Relaxed structures from a DFT study of the aqueous cleavage of the Si-Cl bond of Si(SiH3)3-Cl (a cluster model of silicon after a halogen's etch) by F⁻; 1 further explicit water

They can include metastable forms and fragments. Learned potentials proposed many of the starting structures.

The reactants' complex (1 Cl, 1 F, 11 H, 1 O and 4 Si atoms, charge -1, singlet), relaxed in B3LYP-D4 in a continuum of water:
18
pbc="F F F"
Si 1.08 1.529 -0.951
Si 0.314 -0.105 0.538
Si 1.107 0.267 2.719
Si -1.993 -0.493 0.506
Cl 1.26 -1.947 -0.018
F -1.158 0.369 -1.96
O -0.385 -1.678 -3.198
H 2.331 2.106 -0.359
H 0.135 2.666 -1.067
H 1.476 0.984 -2.27
H 0.717 -0.849 3.622
H 0.533 1.53 3.258
H 2.59 0.384 2.729
H -2.375 -0.996 1.865
H -2.764 0.758 0.308
H -2.392 -1.556 -0.445
H 0.22 -2.118 -2.584
H -0.696 -0.851 -2.694

The products' complex (1 Cl, 1 F, 11 H, 1 O and 4 Si atoms, charge -1, singlet), relaxed in B3LYP-D4 in a continuum of water:
18
pbc="F F F"
Si -1.364 -0.426 1.679
Si -0.941 0.481 -0.441
Si -0.332 2.745 -0.436
Si 0.313 -0.877 -1.883
Cl 1.676 0.468 0.806
F -2.464 0.494 -1.168
O 2.402 -2.562 1.293
H -1.026 0.526 2.769
H -2.821 -0.734 1.807
H -0.632 -1.698 1.903
H 0.894 2.997 -1.238
H -1.427 3.558 -1.047
H -0.123 3.263 0.94
H -0.553 -1.335 -3.011
H 1.461 -0.148 -2.482
H 0.819 -2.098 -1.203
H 1.956 -3.036 0.575
H 2.165 -1.619 1.136

An intermediate (1 Cl, 1 F, 11 H, 1 O and 4 Si atoms, charge -1, singlet), relaxed in B3LYP-D4 in a continuum of water:
18
pbc="F F F"
Si 1.805 -1.105 -0.204
Si -0.202 -0.039 0.348
Si -1.752 0.203 -1.387
Si -1.068 -0.462 2.479
Cl -1.048 -2.614 0.057
F 0.338 1.588 0.527
O 1.617 2.705 -1.696
H 2.173 -2.144 0.793
H 1.741 -1.733 -1.549
H 2.929 -0.12 -0.24
H -3.116 -0.215 -0.97
H -1.847 1.632 -1.813
H -1.358 -0.581 -2.586
H -0.92 0.74 3.356
H -0.352 -1.578 3.15
H -2.518 -0.784 2.427
H 2.398 2.142 -1.799
H 1.181 2.366 -0.892
